Relaxed structures from a DFT study of these cases:
- Mo(CO)6 adsorbed on a full inhibitor layer of octylphosphonic acid (bound by OctPO3H2 → PC8H18O3* + ½ H2; 5.4 per nm²) on bare W(110)
- the reaction [C8H19O3P]* + Mo(CO)6 → [C8H19O3P]Mo(CO)5* + CO at a full inhibitor layer of octylphosphonic acid (bound by OctPO3H2 → PC8H18O3* + ½ H2; 5.4 per nm²) on bare W(110)
- the reaction Mo(CO)6 → Mo(CO)5* + CO* at a full inhibitor layer of octylphosphonic acid (bound by OctPO3H2 → PC8H18O3* + ½ H2; 5.4 per nm²) on bare W(110)
- Mo(CO)6 adsorbed on a full inhibitor layer of octylphosphonic acid (bound by OctPO3H2 → PC8H18O3* + ½ H2; 5.4 per nm²), less one molecule per cell, on bare W(110)
- the reaction Mo(CO)6 → Mo(CO)5* + CO* at a full inhibitor layer of octylphosphonic acid (bound by OctPO3H2 → PC8H18O3* + ½ H2; 5.4 per nm²), less one molecule per cell, on bare W(110)
- the reaction [C8H18O3P]* + Mo(CO)6 → [C8H18O3P]Mo(CO)5* + CO at a full inhibitor layer of octylphosphonic acid (bound by OctPO3H2 → PC8H18O3* + ½ H2; 5.4 per nm²), less one molecule per cell, on bare W(110)

They can include metastable forms and reference structures, such as a clean host or a free molecule. Learned potentials proposed many of the starting structures, and made any amorphous part.

A slab (C70H144MoO30P8W84), relaxed in r2SCAN+rVV10 with the first 42 atoms held:
337
Lattice="12.9382 0 0 -5.9863 11.47 0 0 0 37.5" pbc="T T F"
W 3.862 0.273 6
W 11.586 0.819 6
W 6.373 1.365 6
W 1.159 1.912 6
W 8.883 2.458 6
W 3.669 3.004 6
W -1.545 3.55 6
W 6.179 4.096 6
W 0.965 4.643 6
W 8.69 5.189 6
W 3.476 5.735 6
W -1.738 6.281 6
W 5.986 6.827 6
W 0.772 7.374 6
W 8.497 7.92 6
W 3.283 8.466 6
W -1.931 9.012 6
W 5.793 9.558 6
W 0.579 10.104 6
W -4.635 10.651 6
W 3.09 11.197 6
W 0 0 8.235
W 7.724 0.546 8.235
W 2.51 1.092 8.235
W 10.235 1.639 8.235
W 5.021 2.185 8.235
W -0.193 2.731 8.235
W 7.531 3.277 8.235
W 2.317 3.823 8.235
W 10.042 4.37 8.235
W 4.828 4.916 8.235
W -0.386 5.462 8.235
W 7.338 6.008 8.235
W 2.124 6.554 8.235
W -3.09 7.101 8.235
W 4.635 7.647 8.235
W -0.579 8.193 8.235
W 7.145 8.739 8.235
W 1.931 9.285 8.235
W -3.283 9.832 8.235
W 4.441 10.378 8.235
W -0.772 10.924 8.235
W 3.854 0.266 10.484
W 11.595 0.825 10.47
W 6.365 1.358 10.477
W 1.16 1.913 10.492
W 8.882 2.457 10.461
W 3.665 2.996 10.456
W -1.543 3.552 10.453
W 6.179 4.089 10.455
W 0.968 4.646 10.458
W 8.687 5.189 10.464
W 3.472 5.747 10.472
W -1.744 6.289 10.465
W 5.982 6.819 10.46
W 0.783 7.375 10.472
W 8.49 7.924 10.464
W 3.29 8.468 10.466
W -1.939 9.011 10.478
W 5.797 9.564 10.473
W 0.57 10.096 10.46
W -4.618 10.671 10.47
W 3.094 11.192 10.46
W 7.709 0.529 12.627
W 10.228 1.659 12.608
W 2.341 3.881 12.644
W 10.057 4.356 12.638
W 4.839 4.879 12.594
W -0.384 5.47 12.597
W 7.149 8.745 12.556
W 1.934 9.284 12.621
W 12.924 0.01 12.7
W 2.484 1.119 12.712
W 5.049 2.156 12.694
W -0.18 2.745 12.699
W 7.557 3.273 12.657
W 7.328 6.014 12.689
W 2.133 6.595 12.704
W -3.11 7.067 12.67
W 4.675 7.639 12.671
W -0.58 8.194 12.662
W -3.319 9.836 12.738
W 4.438 10.384 12.691
W -0.806 10.865 12.679
O 12.808 0.031 14.804
O 5.327 1.981 14.773
O 0.06 2.849 14.825
O 7.746 3.21 14.753
O 2.356 3.96 14.78
O -2.976 6.843 14.777
O -0.741 7.968 14.827
O 2.033 9.428 14.829
O -3.558 9.646 14.84
O 4.424 10.61 14.838
O -0.696 10.93 14.843
O 7.533 0.49 14.899
O 2.251 1.443 14.874
O 9.933 1.75 14.897
O 10.107 4.195 14.901
O 4.836 4.862 14.883
O -0.634 5.515 14.852
O 7.088 5.992 14.857
O 4.928 7.418 14.863
H 9.391 0.944 15.044
H -1.018 4.631 15.064
H 3.868 4.706 15.093
O 2.187 6.962 15.102
H 1.86 10.397 15.077
P 6.039 0.738 15.295
P 1.529 2.758 15.282
P 9.144 3.115 15.32
P 5.668 6.156 15.336
P -1.563 6.767 15.295
H 5.747 8.591 15.4
P 5.761 10.745 15.568
H 2.124 0.458 15.935
P 2.053 8.23 15.879
O 6.278 9.293 15.898
H -1.305 10.169 15.935
H -0.009 8.402 16.01
P -3.362 9.871 16.309
O 0.736 8.428 16.701
O -1.849 9.772 16.707
O -3.879 11.275 16.743
H 4.224 8.433 16.902
H -3.977 7.71 17.034
C 5.92 0.881 17.086
H 11.789 1.108 17.055
H 3.599 2.161 17.147
C 1.575 2.843 17.081
C 8.881 2.894 17.076
H 3.441 3.893 17.097
C 5.579 6.237 17.124
C -1.626 6.633 17.081
C 11.481 0.065 17.18
H 8.662 1.824 17.169
C 3.2 8.615 17.205
H 4.858 0.725 17.301
H 6.124 1.934 17.307
H 7.94 3.401 17.286
H -2.608 6.203 17.297
H 4.506 6.22 17.345
H 3.094 9.697 17.344
H 10.398 0.073 17.353
H 0.975 3.704 17.381
H 0.446 6.092 17.443
H 5.93 7.243 17.384
H -1.646 7.661 17.442
C -4.129 8.713 17.437
H 7.738 8.894 17.409
H 1.109 1.942 17.492
C 3.02 2.99 17.552
H 6.005 4.2 17.704
H -0.703 4.784 17.674
H 10.917 2.947 17.845
C -0.548 5.855 17.827
H 0.552 10.395 17.768
H 7.807 0.139 17.855
H 7.371 5.309 17.879
C 6.287 5.216 18.005
C 0.745 11.443 18.001
C 9.913 3.289 18.119
H 9.962 4.38 18.195
H -5.648 10.948 18.202
H 2.878 6.816 18.382
H 5.965 9.811 18.377
C 6.212 10.878 18.36
C 2.828 7.905 18.51
H 1.786 8.125 18.751
H -2.491 8.781 18.862
C -3.58 8.875 18.858
C 3.229 3.079 19.055
H 4.307 3.194 19.224
H -3.786 9.893 19.208
C -0.644 6.184 19.312
H 3.069 0.957 19.439
H 9.594 1.608 19.405
H 2.766 3.996 19.442
H -0.452 7.258 19.446
C 6.362 0.254 19.452
C 9.491 2.697 19.456
H 4.793 5.419 19.518
C 5.886 5.467 19.456
H 8.93 6.856 19.488
H 4.75 8.091 19.481
H 5.299 0.017 19.594
H 6.457 1.332 19.64
H 8.421 2.884 19.596
H -1.68 6.026 19.641
H 12.11 1.066 19.746
H 6.153 6.496 19.719
C 3.699 8.323 19.684
C 5.87 11.468 19.723
H 3.643 9.412 19.801
C 2.76 1.902 19.904
C 8.773 7.882 19.852
H 7.687 8.021 19.913
H 4.788 11.405 19.892
H 1.664 1.875 19.96
H 0.161 4.316 20.016
H 1.326 5.626 19.972
H 6.307 3.494 20.236
C 0.284 5.389 20.215
H 1.108 9.895 20.334
H 2.263 11.223 20.355
H 11.316 3.07 20.549
C 6.469 4.543 20.515
C 1.2 10.978 20.489
H 7.555 4.684 20.58
C 10.236 3.223 20.668
H 10.091 4.31 20.741
H -5.264 10.828 20.71
H 6.362 9.665 20.775
H 3.324 6.561 20.859
C 6.59 10.736 20.851
C 3.259 7.651 20.975
H 2.197 7.871 21.147
H 4.45 2.027 21.212
H -2.469 7.861 21.174
C -3.551 8.038 21.237
C 3.355 2.027 21.302
H -3.669 9.08 21.563
H 3.09 3.012 21.708
C 0.025 5.663 21.691
H 4.745 4.651 21.781
H 9.919 1.476 21.867
C 9.762 2.558 21.949
C 5.827 4.814 21.87
H -1.038 5.49 21.904
H 0.203 6.726 21.903
C 0.777 11.345 21.904
H -2.787 11.438 21.929
H 6.786 0.969 21.994
H 8.678 2.696 22.044
H 8.872 6.075 21.969
H 5.118 7.835 22.039
H 5.951 5.876 22.112
H -0.269 11.051 22.057
C 4.057 8.07 22.197
C 6.223 11.213 22.248
C 2.955 0.968 22.315
C 8.786 7.122 22.293
H 4.004 9.158 22.314
H 12.486 0.801 22.364
H 0.687 3.749 22.413
H 1.928 4.987 22.44
H 7.71 7.326 22.376
H 5.133 11.174 22.372
H 1.867 0.983 22.462
C 0.862 4.812 22.634
H 6.242 2.918 22.81
H 2.693 10.988 22.808
C 6.357 3.987 23.031
H 1.562 9.656 22.992
C 1.639 10.75 23.006
H -1.404 2.92 23.115
H 7.433 4.165 23.149
C 10.451 3.071 23.203
H -4.98 10.375 23.216
H 10.304 4.157 23.284
H 3.615 6.308 23.349
H 6.542 9.344 23.258
C 6.87 10.387 23.353
H 4.739 1.21 23.479
C 3.567 7.397 23.47
H -2.437 7.027 23.589
H 2.506 7.638 23.619
C 3.658 1.19 23.65
C -3.502 7.284 23.659
H 3.394 2.185 24.024
H -3.537 8.342 23.951
C 0.563 5.077 24.104
H 4.565 4.169 24.186
H 10.064 1.307 24.345
C 5.641 4.319 24.333
H -0.512 4.956 24.278
H 0.79 6.124 24.334
H 7.33 0.899 24.374
H -2.432 10.609 24.351
C 1.27 11.277 24.387
C 9.946 2.39 24.466
H 5.771 5.386 24.539
H 8.806 5.39 24.466
H 8.869 2.566 24.558
H 5.405 7.541 24.564
H 0.22 11.045 24.596
C 3.325 0.149 24.705
C 4.349 7.797 24.711
H 1.122 3.111 24.828
C 8.783 6.448 24.751
H 7.722 6.718 24.825
H 4.319 8.886 24.82
C 6.542 10.889 24.752
H -0.032 0.444 24.864
H 2.417 4.306 24.919
H 5.454 10.964 24.861
H 2.265 0.18 24.96
C 1.34 4.163 25.04
O -0.577 8.545 25.216
H 3.207 10.952 25.3
H 5.956 2.438 25.369
C 6.11 3.507 25.53
C 2.156 10.723 25.491
H 3.89 0.317 25.625
H 2.068 9.636 25.561
H -1.211 2.651 25.674
C 10.654 2.846 25.732
H 7.175 3.666 25.721
H 6.668 9.001 25.808
H -4.754 9.891 25.761
H 10.523 3.919 25.892
H 3.913 6.048 25.914
C 7.102 10.002 25.855
C 3.826 7.135 25.977
H 1.095 4.35 26.087
H -2.428 6.352 26.053
C 9.453 6.629 26.104
H 2.768 7.368 26.127
C -0.608 8.786 26.335
H 5.569 3.782 26.437
H -3.539 7.673 26.419
H 1.903 11.146 26.465
H 10.27 2.33 26.614
H 6.896 10.408 26.846
H 8.984 6.02 26.88
H 4.366 7.467 26.864
O 5.643 0.818 27.837
C -0.444 11.165 28.026
Mo -0.636 9.149 28.357
C -2.675 9.39 28.397
C 1.41 8.994 28.471
O -3.803 9.551 28.481
C -0.847 7.121 28.625
O 2.545 8.94 28.583
O -0.966 5.99 28.741
C -0.643 9.451 30.39
O -0.647 9.615 31.52

A slab (C62H126MoO27P7W84), relaxed in r2SCAN+rVV10 with the first 42 atoms held:
307
Lattice="12.9382 0 0 -5.9863 11.47 0 0 0 37.5" pbc="T T F"
W 3.862 0.273 6
W 11.586 0.819 6
W 6.373 1.365 6
W 1.159 1.912 6
W 8.883 2.458 6
W 3.669 3.004 6
W -1.545 3.55 6
W 6.179 4.096 6
W 0.965 4.643 6
W 8.69 5.189 6
W 3.476 5.735 6
W -1.738 6.281 6
W 5.986 6.827 6
W 0.772 7.374 6
W 8.497 7.92 6
W 3.283 8.466 6
W -1.931 9.012 6
W 5.793 9.558 6
W 0.579 10.104 6
W -4.635 10.651 6
W 3.09 11.197 6
W 0 0 8.235
W 7.724 0.546 8.235
W 2.51 1.092 8.235
W 10.235 1.639 8.235
W 5.021 2.185 8.235
W -0.193 2.731 8.235
W 7.531 3.277 8.235
W 2.317 3.823 8.235
W 10.042 4.37 8.235
W 4.828 4.916 8.235
W -0.386 5.462 8.235
W 7.338 6.008 8.235
W 2.124 6.554 8.235
W -3.09 7.101 8.235
W 4.635 7.647 8.235
W -0.579 8.193 8.235
W 7.145 8.739 8.235
W 1.931 9.285 8.235
W -3.283 9.832 8.235
W 4.441 10.378 8.235
W -0.772 10.924 8.235
W 8.477 7.901 10.446
W 3.868 0.291 10.457
W 11.593 0.823 10.464
W 6.371 1.356 10.477
W 1.164 1.927 10.477
W 8.888 2.452 10.468
W 3.669 3.01 10.452
W -1.539 3.556 10.46
W 6.185 4.084 10.455
W 0.967 4.657 10.476
W 8.689 5.186 10.466
W 3.464 5.745 10.471
W -1.739 6.285 10.475
W 5.981 6.825 10.474
W 0.779 7.382 10.49
W 3.284 8.463 10.487
W -1.941 9.012 10.469
W 5.786 9.558 10.482
W 0.573 10.096 10.468
W -4.629 10.654 10.458
W 3.09 11.183 10.471
W 0.024 0.023 12.633
W 7.706 0.528 12.617
W 2.517 1.122 12.632
W 10.246 1.629 12.613
W 10.055 4.353 12.635
W 4.829 4.869 12.588
W -0.404 5.495 12.642
W 7.145 8.754 12.631
W -3.308 9.841 12.561
W 5.052 2.156 12.689
W -0.173 2.751 12.688
W 7.565 3.251 12.673
W 2.339 3.872 12.653
W 7.33 5.992 12.682
W -3.136 7.091 12.67
W 4.665 7.606 12.667
W -0.606 8.218 12.674
W 1.939 9.296 12.687
W 4.467 10.365 12.699
W -0.824 10.884 12.687
W 2.119 6.596 12.759
O 5.281 1.986 14.805
O 0.035 2.824 14.845
O 7.774 3.117 14.834
O 4.819 4.773 14.819
O 7.115 5.851 14.82
O -3.077 6.967 14.783
O -0.812 8.097 14.845
O 2.022 9.447 14.823
O -5.882 11.462 14.804
O 10.013 1.725 14.935
O 2.4 3.866 14.859
O 10.095 4.177 14.866
O -0.85 10.904 14.868
O 7.418 0.444 14.986
O 2.182 1.369 15.024
O -0.804 5.618 14.96
O 2.186 6.935 15.025
O 5.028 7.297 14.998
H 6.117 8.241 15.03
O 6.85 8.972 14.964
O 4.72 10.428 14.958
H 1.465 0.657 15.067
H 9.614 0.861 15.144
H 3.877 4.574 15.101
H -1.38 4.806 15.075
H 1.634 10.905 15.053
P 5.835 0.686 15.349
P -1.671 6.938 15.329
P 1.461 2.781 15.362
P 9.186 3.069 15.353
P 5.715 5.977 15.363
P 6.176 10.367 15.378
P 2.085 8.242 15.786
H 0.045 8.466 16.053
H 4.292 8.299 16.662
O 0.804 8.371 16.706
H -4.397 10.825 17.017
C 5.814 0.872 17.146
C 5.769 5.658 17.13
C -1.789 6.938 17.126
C 3.318 8.559 17.061
H 3.566 2.715 17.246
C 1.403 2.813 17.154
C 9.172 3.04 17.156
H 5.74 4.563 17.191
H 7.894 5.932 17.245
H 8.136 9.136 17.182
H 3.301 9.649 17.176
C 6.411 10.434 17.156
H 5.968 1.947 17.303
H 11.278 2.559 17.282
H 0.162 6.022 17.341
H -2.822 6.672 17.366
H -1.662 7.98 17.438
H 7.823 0.191 17.519
H 4.789 0.657 17.469
H 1.07 1.815 17.467
H 8.216 2.62 17.483
H 0.624 3.518 17.456
H 9.177 4.091 17.466
C -5.073 10.136 17.539
H 6.118 11.437 17.486
H 10.212 1.213 17.611
H 4.85 6.021 17.598
H 5.736 9.727 17.642
H 2.884 4.249 17.749
C 10.344 2.287 17.789
C 2.739 3.164 17.808
H -1.173 5.007 17.865
C -0.795 6.038 17.867
C 7.016 6.156 17.86
H 0.612 10.476 17.918
C 6.827 0.075 17.964
H 6.994 7.247 17.969
H 3.015 6.811 18.316
C 3.086 7.902 18.421
H 2.126 8.225 18.835
H -2.69 10.323 18.783
H 5.172 7.936 18.951
C -4.829 10.236 19.038
H 7.103 4.399 19.084
C 7.133 5.488 19.226
H -0.177 7.541 19.246
H -3.293 8.741 19.234
H 2.767 1.606 19.283
C 10.471 2.539 19.287
C 2.794 2.705 19.258
C -0.574 6.519 19.291
C 6.885 0.544 19.415
H 7.094 1.624 19.437
H -0.421 1.888 19.384
H 9.274 5.607 19.382
C 4.215 8.259 19.381
C -3.419 9.813 19.43
H -5.01 11.265 19.372
H 4.926 2.932 19.453
H 10.662 3.607 19.46
H 4.279 9.352 19.464
H 1.331 5.549 19.556
H 7.381 9.614 19.577
H 2.921 11.35 19.713
H 11.354 0.645 19.806
H 9.515 2.32 19.779
H 1.89 3.042 19.784
H 6.249 5.728 19.832
H -1.534 6.589 19.818
H 5.901 0.421 19.887
C 11.579 1.714 19.929
C 4.019 3.199 20.01
H 4.001 4.297 20.048
C 8.394 5.845 19.996
C 0.377 5.646 20.093
H -0.032 4.628 20.17
H 8.434 6.929 20.173
C 1.957 11.289 20.237
H 1.71 10.22 20.29
H -0.998 9.689 20.56
H 3.97 6.577 20.7
C 4.082 7.667 20.773
C -3.092 10.117 20.885
H -3.097 11.205 21.028
H 8.365 4.033 21.154
H 6.183 7.561 21.232
H 3.161 8.033 21.243
C 8.491 5.11 21.326
C -1.755 9.547 21.345
H 0.897 1.306 21.449
H 4.164 1.543 21.364
C 11.804 2.011 21.406
C 4.107 2.638 21.421
H 1.053 7.213 21.389
H -0.882 3.071 21.53
H -2.309 4.937 21.475
C 0.628 6.207 21.485
H -1.847 8.463 21.477
H -3.888 9.73 21.534
C 8.103 0.374 21.647
H 8.383 1.435 21.592
H 6.222 2.943 21.666
C 5.271 7.99 21.669
H 5.429 9.076 21.69
H 12.657 0.095 21.912
H 2.51 5.224 21.858
C -0.029 1.16 22.021
H 10.869 1.86 21.959
H 3.179 2.863 21.963
H 7.649 5.408 21.965
H -0.334 6.34 21.996
H 4.118 11.116 21.975
C 9.8 5.348 22.065
H -2.954 6.426 22.139
H 7.135 0.349 22.161
C 5.295 3.159 22.213
H 5.235 4.255 22.278
H 1.113 4.344 22.443
C 1.538 5.354 22.353
H -0.969 11.22 22.423
H 2.863 10.036 22.546
C 3.145 11.095 22.484
H 0.726 9.329 22.565
C -1.261 10.187 22.637
H 4.833 6.414 23.063
C 5.098 7.479 23.091
C -0.1 9.439 23.272
H -2.092 10.262 23.344
H 9.623 3.659 23.377
H 2.299 0.793 23.535
C 0.238 1.469 23.488
H 5.474 1.483 23.547
C 9.816 4.735 23.459
H 7.156 7.076 23.531
H 0.491 2.53 23.591
C 5.385 2.572 23.615
H 2.206 6.933 23.644
H 4.246 7.988 23.555
H -0.399 8.431 23.573
H -0.975 4.517 23.655
C 1.75 5.942 23.743
H 9.657 1.214 23.835
O -3.451 8.118 23.822
C 9.285 0.184 23.893
H 7.504 2.887 23.916
H 6.658 8.708 23.914
H 8.984 5.147 24.041
C 6.333 7.66 23.958
H -4.858 11.025 23.997
C 1.362 0.623 24.072
H -0.681 1.322 24.066
H 4.448 2.758 24.149
H 3.595 4.898 24.202
C -1.813 4.961 24.198
H 0.777 6.106 24.215
H 0.285 9.954 24.156
H -1.603 6.029 24.305
H 5.199 10.678 24.283
H 8.296 0.25 24.363
C 6.558 3.125 24.408
H 6.499 4.215 24.489
C 2.607 5.062 24.64
H 2.145 4.081 24.783
C 4.225 10.815 24.763
C -3.178 8.408 24.897
H 3.801 9.822 24.933
H 1.534 0.855 25.125
H -1.83 4.522 25.198
H 6.593 2.715 25.419
C 6.103 7.252 25.406
H 5.741 6.223 25.472
H 2.751 5.51 25.625
H 4.398 11.274 25.737
O 4.494 0.255 25.887
H 5.357 7.895 25.88
H 7.02 7.318 25.995
C -1.952 10.728 26.207
O 0.178 7.627 26.497
C -0.861 8.092 26.617
Mo -2.727 8.926 26.817
C -4.6 9.767 26.963
O 7.294 10.23 27.015
C -3.445 7.109 27.458
O 9.11 6.088 27.804
C -2.307 9.446 28.768
O -2.079 9.741 29.848

A slab (C62H126MoO27P7W84), relaxed in r2SCAN+rVV10 with the first 42 atoms held:
307
Lattice="12.9382 0 0 -5.9863 11.47 0 0 0 37.5" pbc="T T F"
W 3.862 0.273 6
W 11.586 0.819 6
W 6.373 1.365 6
W 1.159 1.912 6
W 8.883 2.458 6
W 3.669 3.004 6
W -1.545 3.55 6
W 6.179 4.096 6
W 0.965 4.643 6
W 8.69 5.189 6
W 3.476 5.735 6
W -1.738 6.281 6
W 5.986 6.827 6
W 0.772 7.374 6
W 8.497 7.92 6
W 3.283 8.466 6
W -1.931 9.012 6
W 5.793 9.558 6
W 0.579 10.104 6
W -4.635 10.651 6
W 3.09 11.197 6
W 0 0 8.235
W 7.724 0.546 8.235
W 2.51 1.092 8.235
W 10.235 1.639 8.235
W 5.021 2.185 8.235
W -0.193 2.731 8.235
W 7.531 3.277 8.235
W 2.317 3.823 8.235
W 10.042 4.37 8.235
W 4.828 4.916 8.235
W -0.386 5.462 8.235
W 7.338 6.008 8.235
W 2.124 6.554 8.235
W -3.09 7.101 8.235
W 4.635 7.647 8.235
W -0.579 8.193 8.235
W 7.145 8.739 8.235
W 1.931 9.285 8.235
W -3.283 9.832 8.235
W 4.441 10.378 8.235
W -0.772 10.924 8.235
W 8.477 7.901 10.446
W 3.868 0.291 10.457
W 11.593 0.823 10.464
W 6.371 1.356 10.477
W 1.163 1.927 10.477
W 8.888 2.452 10.468
W 3.669 3.01 10.452
W -1.539 3.556 10.461
W 6.185 4.084 10.454
W 0.967 4.657 10.476
W 8.689 5.186 10.466
W 3.464 5.745 10.471
W -1.739 6.285 10.475
W 5.981 6.825 10.474
W 0.779 7.382 10.49
W 3.284 8.464 10.487
W -1.941 9.012 10.469
W 5.786 9.558 10.482
W 0.573 10.096 10.468
W -4.629 10.654 10.458
W 3.09 11.183 10.471
W 0.024 0.024 12.633
W 7.706 0.529 12.617
W 2.517 1.121 12.632
W 10.245 1.63 12.613
W 10.055 4.353 12.635
W 4.828 4.868 12.587
W -0.404 5.495 12.642
W 7.145 8.754 12.63
W -3.308 9.841 12.561
W 5.052 2.156 12.688
W -0.173 2.751 12.69
W 7.564 3.251 12.672
W 2.339 3.871 12.653
W 7.329 5.993 12.682
W -3.136 7.091 12.671
W 4.664 7.606 12.667
W -0.606 8.218 12.675
W 1.939 9.296 12.688
W 4.467 10.365 12.699
W -0.824 10.884 12.687
W 2.119 6.596 12.759
O 5.28 1.986 14.804
O 0.039 2.825 14.849
O 7.771 3.121 14.831
O 4.816 4.774 14.815
O 7.111 5.854 14.82
O -3.075 6.966 14.785
O -0.81 8.096 14.847
O 2.025 9.447 14.825
O -5.885 11.462 14.804
O 10.006 1.726 14.938
O 2.403 3.864 14.861
O 10.094 4.178 14.865
O -0.85 10.904 14.867
O 7.418 0.443 14.986
O 2.183 1.367 15.023
O -0.802 5.617 14.958
O 2.188 6.936 15.027
O 5.023 7.3 14.99
H 6.115 8.241 15.026
O 6.849 8.972 14.962
O 4.717 10.425 14.954
H 1.466 0.656 15.066
H 9.592 0.867 15.139
H 3.875 4.569 15.098
H -1.375 4.804 15.074
H 1.634 10.905 15.053
P 5.834 0.686 15.349
P -1.669 6.937 15.33
P 1.465 2.78 15.366
P 9.182 3.073 15.352
P 5.709 5.979 15.358
P 6.173 10.366 15.376
P 2.087 8.242 15.788
H 0.047 8.466 16.054
H 4.295 8.288 16.673
O 0.806 8.372 16.708
H -4.402 10.818 17.004
C 5.812 0.872 17.144
C 5.754 5.665 17.125
C -1.783 6.929 17.127
C 3.32 8.556 17.067
C 1.41 2.806 17.158
C 9.165 3.047 17.154
H 5.728 4.569 17.187
H 8.129 9.131 17.178
H 3.31 9.646 17.179
C 6.406 10.43 17.154
H 5.961 1.947 17.303
H 11.269 2.557 17.281
H 3.574 2.716 17.251
H 7.878 5.945 17.252
H 0.172 6.022 17.342
H -2.816 6.664 17.369
H -1.652 7.969 17.446
H 7.824 0.201 17.522
H 4.787 0.652 17.467
H 1.076 1.807 17.467
H 8.207 2.631 17.481
H 0.63 3.51 17.463
H 9.173 4.098 17.463
C -5.076 10.132 17.532
H 6.113 11.432 17.486
H 10.196 1.215 17.61
H 4.831 6.026 17.587
H 5.733 9.721 17.64
C 10.333 2.289 17.787
C 2.745 3.155 17.818
H 2.885 4.241 17.773
H -1.161 4.989 17.833
C -0.79 6.022 17.86
C 6.995 6.165 17.862
H 0.618 10.477 17.912
C 6.827 0.077 17.963
H 6.969 7.256 17.973
H 2.995 6.812 18.321
C 3.074 7.902 18.426
H 2.113 8.232 18.831
H -2.687 10.303 18.755
H 5.154 7.907 18.996
C -4.825 10.239 19.028
H 7.07 4.405 19.078
C 7.103 5.493 19.225
H -3.302 8.733 19.23
H 2.786 1.578 19.273
C 10.461 2.541 19.285
C 2.798 2.677 19.263
C -0.587 6.473 19.296
H -0.198 7.5 19.279
C 6.876 0.542 19.415
H 7.079 1.623 19.441
H -0.437 1.873 19.387
H 9.243 5.594 19.396
C 4.194 8.245 19.405
C -3.416 9.809 19.414
H -4.998 11.271 19.358
H 4.927 2.932 19.482
H 10.662 3.606 19.456
H 4.272 9.338 19.49
H 1.327 5.521 19.567
H 7.384 9.624 19.575
H 2.914 11.357 19.724
H 11.327 0.637 19.797
H 9.502 2.332 19.777
H 1.887 2.994 19.788
H 6.217 5.733 19.827
H -1.553 6.525 19.815
H 5.89 0.413 19.882
C 11.56 1.704 19.927
C 4.01 3.177 20.034
C 8.361 5.838 20.005
H 3.976 4.274 20.09
H -0.034 4.567 20.132
C 0.363 5.591 20.09
H 8.41 6.92 20.188
C 1.946 11.291 20.241
H 1.704 10.22 20.29
H -0.989 9.665 20.558
H 3.87 6.566 20.708
C 4.01 7.652 20.792
C -3.078 10.125 20.863
H -3.055 11.215 20.991
H 8.274 4.022 21.152
H 3.083 8.04 21.233
C 8.437 5.093 21.331
H 6.087 7.47 21.346
C -1.758 9.527 21.331
H 4.182 1.503 21.363
C 11.78 1.991 21.406
C 4.091 2.593 21.437
H 0.998 7.129 21.44
H -1.872 8.443 21.448
H 0.863 1.257 21.465
H -0.888 3.046 21.536
H -2.373 4.827 21.49
C 0.581 6.116 21.501
H -3.884 9.769 21.516
H 8.357 1.436 21.603
C 8.078 0.373 21.653
H 6.192 2.953 21.736
C 5.172 7.934 21.738
H 5.368 9.014 21.768
H 12.6 0.059 21.899
H 2.468 5.149 21.893
C -0.072 1.118 22.023
H 10.839 1.853 21.953
H 3.147 2.781 21.965
H 7.607 5.416 21.972
H -0.391 6.226 21.996
H 4.09 11.115 22.003
C 9.753 5.281 22.07
H -2.953 6.349 22.135
H 7.104 0.347 22.157
C 5.247 3.133 22.265
H 5.156 4.226 22.347
H 1.07 4.233 22.416
C 1.483 5.25 22.366
H -0.97 11.176 22.445
C 3.111 11.095 22.501
H 0.714 9.277 22.571
H 2.828 10.037 22.561
C -1.271 10.141 22.637
H 4.585 6.377 23.096
C 4.9 7.427 23.146
C -0.12 9.376 23.27
H -2.107 10.209 23.34
H 9.509 3.61 23.396
C 0.18 1.407 23.497
C 9.732 4.681 23.469
H -0.427 8.363 23.546
H 2.225 0.685 23.569
H 5.458 1.442 23.577
H 0.454 2.461 23.615
H 4.044 7.974 23.56
O -3.667 8.121 23.592
C 5.322 2.525 23.66
H -1.07 4.407 23.699
H 2.094 6.8 23.72
H 6.902 6.923 23.73
C 1.649 5.801 23.777
C 9.234 0.185 23.911
H 9.615 1.213 23.856
H 7.417 2.917 24.033
H 8.902 5.122 24.036
H -4.968 10.939 23.995
C 1.274 0.529 24.088
H 12.187 1.274 24.059
C 6.078 7.544 24.101
H 6.452 8.575 24.095
H 4.363 2.663 24.169
C -1.903 4.88 24.225
H 0.662 5.94 24.226
H 0.256 9.87 24.17
H 3.494 4.767 24.261
H -1.668 5.945 24.318
H 5.134 10.665 24.331
H 8.239 0.26 24.366
C 6.448 3.112 24.497
H 6.344 4.198 24.59
C 2.491 4.908 24.674
C -3.376 8.325 24.682
H 2.039 3.917 24.777
C 4.155 10.811 24.796
H 3.721 9.822 24.962
H 1.433 0.743 25.147
H -1.946 4.458 25.231
H 6.466 2.691 25.503
H 5.313 6.117 25.544
C 5.714 7.133 25.521
H 2.6 5.33 25.675
H 4.318 11.271 25.772
O 4.322 0.055 25.933
H 4.953 7.798 25.937
H 6.578 7.162 26.187
C -2.143 10.516 26.183
O -0.007 7.448 26.407
C -1.064 7.881 26.476
Mo -2.947 8.683 26.645
C -4.814 9.529 26.821
O 7.091 10.015 26.901
C 9.268 6.804 27.066
O 8.892 5.743 27.266
C -2.603 9.032 28.647
O -2.417 9.228 29.757
